Relaxed structures: Bi(0001) on YF3(010) (β-YF3 structure)

The metal film is strained to fit the substrate, and the learned potential PET-MAD placed it. DFT then relaxed the substrate's upper half and the film's two nearest planes, with the rest of the film rigid.

The strained film alone (48 Bi atoms), relaxed in r2SCAN+rVV10:
48
Lattice="4.3468 0 0 0 31.8218 0 0 0 36.8099" pbc="T T F"
Bi 1.611 10.248 21.342
Bi 3.774 14.209 21.284
Bi 1.66 18.189 21.346
Bi 3.761 22.161 21.311
Bi 3.727 6.284 21.367
Bi 1.585 26.123 21.359
Bi 3.705 30.112 21.363
Bi 1.567 2.299 21.454
Bi 1.605 15.549 22.94
Bi 1.562 7.649 22.998
Bi 3.785 11.623 22.965
Bi 3.824 19.554 22.979
Bi 1.584 23.496 22.97
Bi 3.752 27.489 22.998
Bi 1.535 31.456 23.022
Bi 3.743 3.69 23.066
Bi 3.752 1.183 25.583
Bi 1.578 5.16 25.583
Bi 3.752 9.138 25.583
Bi 1.578 13.116 25.583
Bi 3.752 17.093 25.583
Bi 1.578 21.071 25.583
Bi 3.752 25.049 25.583
Bi 1.578 29.027 25.583
Bi 1.578 2.508 27.195
Bi 3.752 6.486 27.195
Bi 1.578 10.464 27.195
Bi 3.752 14.442 27.195
Bi 1.578 18.419 27.195
Bi 3.752 22.397 27.195
Bi 1.578 26.375 27.195
Bi 3.752 30.352 27.195
Bi 3.752 3.834 29.594
Bi 1.578 7.812 29.594
Bi 3.752 11.79 29.594
Bi 1.578 15.768 29.594
Bi 3.752 19.745 29.594
Bi 1.578 23.723 29.594
Bi 3.752 27.701 29.594
Bi 1.578 31.678 29.594
Bi 3.752 1.183 31.207
Bi 1.578 5.16 31.207
Bi 3.752 9.138 31.207
Bi 1.578 13.116 31.207
Bi 3.752 17.093 31.207
Bi 1.578 21.071 31.207
Bi 3.752 25.049 31.207
Bi 1.578 29.027 31.207

The substrate's slab alone (120 F and 40 Y atoms), relaxed in r2SCAN+rVV10:
160
Lattice="4.3468 0 0 0 31.8218 0 0 0 36.8099" pbc="T T F"
F 3.74 1.011 5.5
F 2.777 4.194 5.5
F 3.74 7.376 5.5
F 2.777 10.558 5.5
F 3.74 13.74 5.5
F 2.777 16.922 5.5
F 3.74 20.104 5.5
F 2.777 23.287 5.5
F 3.74 26.469 5.5
F 2.777 29.651 5.5
F 1.718 0.136 6.714
F 0.452 3.318 6.714
F 1.718 6.5 6.714
F 0.452 9.683 6.714
F 1.718 12.865 6.714
F 0.452 16.047 6.714
F 1.718 19.229 6.714
F 0.452 22.411 6.714
F 1.718 25.593 6.714
F 0.452 28.776 6.714
Y 2.52 2.38 6.757
Y 3.997 5.563 6.757
Y 2.52 8.745 6.757
Y 3.997 11.927 6.757
Y 2.52 15.109 6.757
Y 3.997 18.291 6.757
Y 2.52 21.474 6.757
Y 3.997 24.656 6.757
Y 2.52 27.838 6.757
Y 3.997 31.02 6.757
F 3.788 1.054 8.074
F 2.729 4.236 8.074
F 3.788 7.418 8.074
F 2.729 10.6 8.074
F 3.788 13.783 8.074
F 2.729 16.965 8.074
F 3.788 20.147 8.074
F 2.729 23.329 8.074
F 3.788 26.511 8.074
F 2.729 29.693 8.074
F 1.644 2.139 8.891
F 0.527 5.321 8.892
F 1.644 8.503 8.891
F 0.527 11.685 8.892
F 1.644 14.868 8.891
F 0.527 18.05 8.892
F 1.644 21.232 8.891
F 0.527 24.414 8.892
F 1.644 27.596 8.891
F 0.527 30.778 8.892
Y 0.281 0.831 10.19
F 3.969 3.042 10.198
Y 1.89 4.013 10.191
F 2.55 6.225 10.198
Y 0.281 7.196 10.19
F 3.969 9.407 10.198
Y 1.89 10.378 10.191
F 2.55 12.589 10.198
Y 0.281 13.56 10.19
F 3.969 15.771 10.198
Y 1.89 16.742 10.191
F 2.55 18.953 10.198
Y 0.281 19.924 10.19
F 3.969 22.136 10.198
Y 1.89 23.106 10.191
F 2.55 25.318 10.198
Y 0.281 26.288 10.19
F 3.969 28.5 10.198
Y 1.89 29.471 10.191
F 2.55 31.682 10.198
F 1.66 2.126 11.468
F 0.514 5.308 11.468
F 1.66 8.49 11.468
F 0.514 11.672 11.468
F 1.66 14.855 11.468
F 0.514 18.037 11.468
F 1.66 21.219 11.468
F 0.514 24.401 11.468
F 1.66 27.583 11.468
F 0.514 30.765 11.468
F 3.833 1.056 12.332
F 2.687 4.239 12.332
F 3.833 7.421 12.332
F 2.687 10.603 12.332
F 3.833 13.785 12.332
F 2.687 16.967 12.332
F 3.833 20.149 12.332
F 2.687 23.332 12.332
F 3.833 26.514 12.332
F 2.687 29.696 12.332
F 1.796 0.137 13.6
Y 2.455 2.349 13.607
F 0.376 3.32 13.6
Y 4.064 5.531 13.607
F 1.796 6.502 13.6
Y 2.455 8.713 13.607
F 0.376 9.684 13.6
Y 4.064 11.895 13.607
F 1.796 12.866 13.6
Y 2.455 15.078 13.607
F 0.376 16.049 13.6
Y 4.064 18.26 13.607
F 1.796 19.23 13.6
Y 2.455 21.442 13.607
F 0.376 22.413 13.6
Y 4.064 24.624 13.607
F 1.796 25.595 13.6
Y 2.455 27.806 13.607
F 0.376 28.777 13.6
Y 4.064 30.988 13.607
F 3.817 1.04 14.906
F 2.7 4.222 14.906
F 3.817 7.404 14.906
F 2.7 10.586 14.906
F 3.817 13.768 14.906
F 2.7 16.951 14.906
F 3.817 20.133 14.906
F 2.7 23.315 14.906
F 3.817 26.497 14.906
F 2.7 29.679 14.906
F 1.614 2.123 15.72
F 0.556 5.306 15.72
F 1.614 8.488 15.72
F 0.556 11.67 15.72
F 1.614 14.852 15.72
F 0.556 18.034 15.72
F 1.614 21.216 15.72
F 0.556 24.399 15.72
F 1.614 27.581 15.72
F 0.556 30.763 15.72
Y 0.347 0.795 17.037
Y 1.823 3.978 17.036
Y 0.347 7.16 17.037
Y 1.823 10.342 17.036
Y 0.347 13.524 17.037
Y 1.823 16.706 17.036
Y 0.347 19.889 17.037
Y 1.823 23.071 17.036
Y 0.347 26.253 17.037
Y 1.823 29.435 17.036
F 3.891 3.04 17.08
F 2.625 6.222 17.08
F 3.891 9.405 17.08
F 2.625 12.587 17.08
F 3.891 15.769 17.08
F 2.625 18.951 17.08
F 3.891 22.133 17.08
F 2.625 25.315 17.08
F 3.891 28.497 17.08
F 2.625 31.68 17.08
F 1.566 2.165 18.293
F 0.604 5.347 18.293
F 1.566 8.529 18.293
F 0.604 11.711 18.293
F 1.566 14.893 18.293
F 0.604 18.075 18.293
F 1.566 21.258 18.293
F 0.604 24.44 18.293
F 1.566 27.622 18.293
F 0.604 30.804 18.293

The strained film alone (48 Bi atoms), relaxed in r2SCAN+rVV10:
48
Lattice="4.3468 0 0 0 31.8218 0 0 0 36.8099" pbc="T T F"
Bi 1.552 2.189 20.417
Bi 3.725 6.167 20.417
Bi 1.552 10.145 20.417
Bi 3.725 14.122 20.417
Bi 1.552 18.1 20.417
Bi 3.725 22.078 20.417
Bi 1.552 26.056 20.417
Bi 3.725 30.033 20.417
Bi 3.725 3.551 22.053
Bi 1.552 7.529 22.053
Bi 3.725 11.507 22.053
Bi 1.552 15.484 22.053
Bi 3.725 19.462 22.053
Bi 1.552 23.44 22.053
Bi 3.725 27.418 22.053
Bi 1.552 31.395 22.053
Bi 3.727 1.069 24.593
Bi 1.554 5.047 24.593
Bi 3.727 9.024 24.593
Bi 1.554 13.002 24.593
Bi 3.727 16.98 24.593
Bi 1.554 20.957 24.593
Bi 3.727 24.935 24.593
Bi 1.554 28.913 24.593
Bi 1.554 2.395 26.205
Bi 3.727 6.372 26.205
Bi 1.554 10.35 26.205
Bi 3.727 14.328 26.205
Bi 1.554 18.305 26.205
Bi 3.727 22.283 26.205
Bi 1.554 26.261 26.205
Bi 3.727 30.239 26.205
Bi 3.727 3.721 28.604
Bi 1.554 7.698 28.604
Bi 3.727 11.676 28.604
Bi 1.554 15.654 28.604
Bi 3.727 19.631 28.604
Bi 1.554 23.609 28.604
Bi 3.727 27.587 28.604
Bi 1.554 31.565 28.604
Bi 3.727 1.069 30.217
Bi 1.554 5.047 30.217
Bi 3.727 9.024 30.217
Bi 1.554 13.002 30.217
Bi 3.727 16.98 30.217
Bi 1.554 20.957 30.217
Bi 3.727 24.935 30.217
Bi 1.554 28.913 30.217
